Relaxed structures from a DFT study of an O vacancy near the interface of amorphous Al2O3 on amorphous InGaZnO4

They can include metastable forms and reference structures, such as a clean host or a free molecule. Learned potentials proposed many of the starting structures, and made any amorphous part.

A reaction's end (Al52Ga20H2In20O157Zn20, charge +2), relaxed in HSE06:
271
Lattice="11 0 0 0 11 0 0 0 25.6374" pbc="T T T"
O 0.31 10.061 0.127
Ga 8.375 3.706 0.186
O 7.567 9.491 0.246
In 2.651 3.934 0.517
Zn 3.623 0.429 0.603
Zn 6.912 0.283 0.68
O 5.695 7.186 0.667
In 3.561 7.515 1.042
In 9.437 9.108 1.008
O 9.047 5.238 1.133
Ga 5.701 5.281 1.066
O 1.348 7.746 1.082
O 5.784 3.199 1.163
In 10.994 6.09 1.152
O 3.844 5.401 1.296
Zn 0.015 2.683 1.43
O 9.13 2.568 1.466
O 3.334 9.732 1.515
O 3.337 2.13 1.734
Zn 1.447 9.768 1.763
O 1.012 4.26 2.11
O 5.684 0.243 2.272
O 0.775 1.044 2.256
O 8.911 10.611 2.426
Ga 5.303 2.056 2.485
O 9.668 7.543 2.481
O 6.394 5.532 2.842
Zn 8.473 5.813 2.932
O 4.284 7.663 3.072
Ga 10.43 0.237 3.219
Ga 2.305 1.676 3.203
Zn 8.74 2.838 3.29
In 4.318 9.81 3.383
O 0.456 9.657 3.503
O 7.083 1.96 3.573
O 1.041 6.585 3.555
Ga 1.382 4.755 3.866
Ga 10.803 7.918 3.893
O 2.921 0.198 4.042
Zn 4.987 4.63 3.966
In 7.418 10.864 4.022
O 4.61 2.65 4.12
Zn 2.849 7.035 4.212
In 6.063 7.262 4.214
O 9.395 4.342 4.282
O 6.089 9.331 4.337
O 1.613 2.859 4.42
O 9.962 1.441 4.511
O 3.183 5.101 4.509
O 8.008 6.817 4.85
Zn 1.711 10.123 5.08
Ga 6.165 2.431 5.167
O 2.953 8.681 5.181
O 6.399 4.221 5.391
O 8.774 9.99 5.408
Zn 10.771 3.115 5.458
O 10.725 8.009 5.715
O 0.839 4.801 5.781
O 6.826 0.956 5.946
In 8.324 4.982 5.934
H 3.696 1.399 6.035
O 5.147 6.652 6.046
In 2.688 3.693 6.119
In 9.733 0.504 6.422
H 3.948 0.805 6.425
In 8.736 8.137 6.438
Zn 0.333 6.392 6.688
O 0.729 10.606 6.704
In 4.015 8.145 6.855
O 9.794 2.544 7.094
O 4.55 10.168 7.184
O 4.335 3.638 7.327
Zn 5.658 5.128 7.265
O 9.434 6.219 7.332
O 1.551 2.532 7.371
O 1.743 7.487 7.597
O 7.15 8.635 7.648
In 6.572 10.673 7.559
O 7.476 4.339 7.761
Ga 0.79 9.065 7.778
Zn 1.775 0.753 8.016
O 8.555 0.325 8.144
In 8.103 2.469 8.488
O 10.157 8.976 8.63
O 6.161 1.675 8.712
Ga 4.499 2.441 8.698
In 0.224 3.046 8.893
Zn 8.578 5.432 8.986
O 4.217 8.202 8.963
Ga 4.069 10.107 8.987
O 3.455 0.944 9.137
O 5.787 5.953 9.136
O 2.053 9.741 9.087
In 6.337 7.975 9.444
O 0.346 0.977 9.526
Zn 2.284 7.543 9.524
O 9.401 3.728 9.667
O 5.876 10.134 9.707
In 9.635 10.906 9.916
O 1.64 4.036 9.999
Ga 9.953 7.874 10.14
O 8.278 7.003 10.18
O 4.391 3.458 10.261
Ga 4.715 5.268 10.43
O 0.487 6.955 10.402
Zn 6.382 0.86 10.577
O 8.257 1.377 10.557
Zn 2.034 10.99 10.65
O 3.244 6.447 10.78
Ga 2.764 3.093 11.154
O 9.774 9.353 11.289
In 1.175 5.408 11.63
O 2.155 1.514 11.763
In 9.135 2.816 11.778
O 3.094 9.693 11.806
O 5.484 5.898 12.032
Zn 7.578 6.294 12.024
Ga 4.257 7.388 12.056
O 5.683 8.55 12.112
O 5.352 1.172 12.157
O 10.901 3.75 12.187
O 8.119 4.534 12.417
O 2.855 4.338 12.469
Zn 4.842 10.354 12.498
O 10.151 1.153 12.826
Ga 0.952 1.38 13.136
Ga 9.751 8.966 13.101
O 8.22 7.827 13.167
O 0.494 8.307 13.442
Ga 2.196 9.189 13.359
Zn 4.32 4.784 13.531
O 3.195 7.486 13.489
Ga 5.981 1.988 13.65
O 0.585 5.638 13.681
O 7.827 2.21 13.765
Ga 6.628 8.515 13.799
Al 10.952 4.046 13.935
O 5.875 3.791 13.987
O 1.458 10.832 13.974
Al 7.729 4.091 14.082
O 6.225 10.271 14.107
O 1.004 2.713 14.358
O 9.447 9.951 14.593
Al 0.616 7.02 14.677
In 9.309 1.066 14.811
O 9.437 3.925 14.861
O 7.422 5.632 15.028
O 3.08 9.307 15.105
O 5.704 7.678 15.249
O 4.121 5.767 15.307
Al 3.622 7.585 15.327
O 5.32 1.499 15.352
O 10.169 7.269 15.619
O 1.965 6.825 15.744
Al 1.923 10.504 15.694
Al 6.18 10.993 15.71
O 3.067 3.477 15.823
Al 5.808 5.781 15.856
Al 1.369 2.598 16.118
Al 2.461 5.115 16.116
Al 8.605 6.523 16.068
Al 9.802 9.008 16.069
O 7.831 0.347 16.239
O 2.224 1.081 16.306
O 10.507 1.931 16.399
Al 4.598 2.821 16.375
O 0.687 4.322 16.395
O 8.16 8.286 16.358
O 0.432 9.719 16.38
Al 9.81 3.617 16.693
O 5.735 4.169 16.757
O 5.514 9.814 16.818
Al 6.494 8.28 16.948
O 8.055 2.853 17.231
O 8.898 5.181 17.207
O 3.939 7.735 17.278
O 6.639 6.453 17.372
Al 7.264 4.363 17.628
O 2.689 10.229 17.672
Al 7.918 1.206 17.777
Al 4.155 9.379 17.833
O 4.292 1.982 17.878
O 2.582 5.284 17.872
Al 2.636 1.114 18.131
O 1.512 2.581 18.12
Al 0.946 9.633 18.087
Al 2.727 6.947 18.332
O 10.273 3.522 18.54
Al 1.109 4.379 18.479
O 10.16 9.118 18.537
O 6.492 0.592 18.626
O 1.37 8.014 18.579
O 6.734 8.549 18.72
O 9.33 0.865 18.773
Al 10.896 1.839 18.761
O 0.081 5.795 18.846
O 0.84 0.219 18.904
Al 7.203 6.836 19.15
Al 9.443 5.081 19.238
O 7.442 4.802 19.333
Al 10.682 7.47 19.271
Al 5.114 1.573 19.408
O 8.932 6.872 19.366
O 4.538 9.415 19.612
Al 9.486 10.334 19.63
O 3.381 0.929 19.843
Al 6.386 10.033 19.759
O 3.459 6.815 19.931
O 1.851 4.315 20.264
O 5.931 2.903 20.373
O 5.949 6.465 20.358
O 8.002 10.185 20.486
O 0.457 1.911 20.56
Al 4.825 7.82 20.721
Al 0.956 0.216 20.787
Al 6.131 4.708 20.772
O 5.616 0.442 20.857
Al 3.792 10.534 20.905
O 9.767 4.71 20.959
Al 2.935 5.519 20.999
O 0.135 7.506 20.983
O 2.093 9.855 20.954
O 10.446 10.375 21.076
Al 1.341 3.098 21.421
O 6.141 8.872 21.445
O 4.355 4.627 21.61
Al 6.53 1.812 21.698
Al 0.067 5.799 21.806
Al 1.692 8.166 21.773
O 3.612 8.237 22.009
O 1.838 6.301 22.136
Al 7.577 9.597 22.084
O 8.193 2.34 22.192
O 7.167 4.875 22.293
O 2.725 2.448 22.4
Al 8.845 4.188 22.397
O 0.518 4.027 22.622
O 3.953 10.936 22.698
O 0.956 0.433 22.791
Al 10.488 10.053 22.795
Al 4.131 3.419 22.883
O 9.003 8.955 22.895
O 7.08 0.093 23.051
O 5.595 2.438 23.082
O 9.816 5.967 23.072
Al 2.592 0.874 23.232
O 0.732 8.808 23.254
O 5.026 6.423 23.638
Al 4.153 7.893 23.626
Al 8.389 1.37 23.684
Al 6.577 5.745 23.729
Al 5.399 10.807 23.711
Al 9.258 7.419 23.777
O 9.8 0.343 23.966
O 9.298 3.65 24.139
O 7.579 7.133 24.247
O 5.381 9.112 24.233
Al 0.075 3.87 24.277
Al 0.483 0.642 24.743
O 4.037 3.465 24.653
O 2.821 8.046 24.737
O 2.291 0.618 24.9
Al 5.718 2.668 25.001
Al 1.041 8.41 24.993
O 7.487 1.943 25.113
O 6.698 4.58 25.106
O 5.228 0.81 25.164
O 0.436 2.373 25.165
O 10.258 7.712 25.22
Al 6.56 8.219 25.223
O 0.996 4.991 25.255
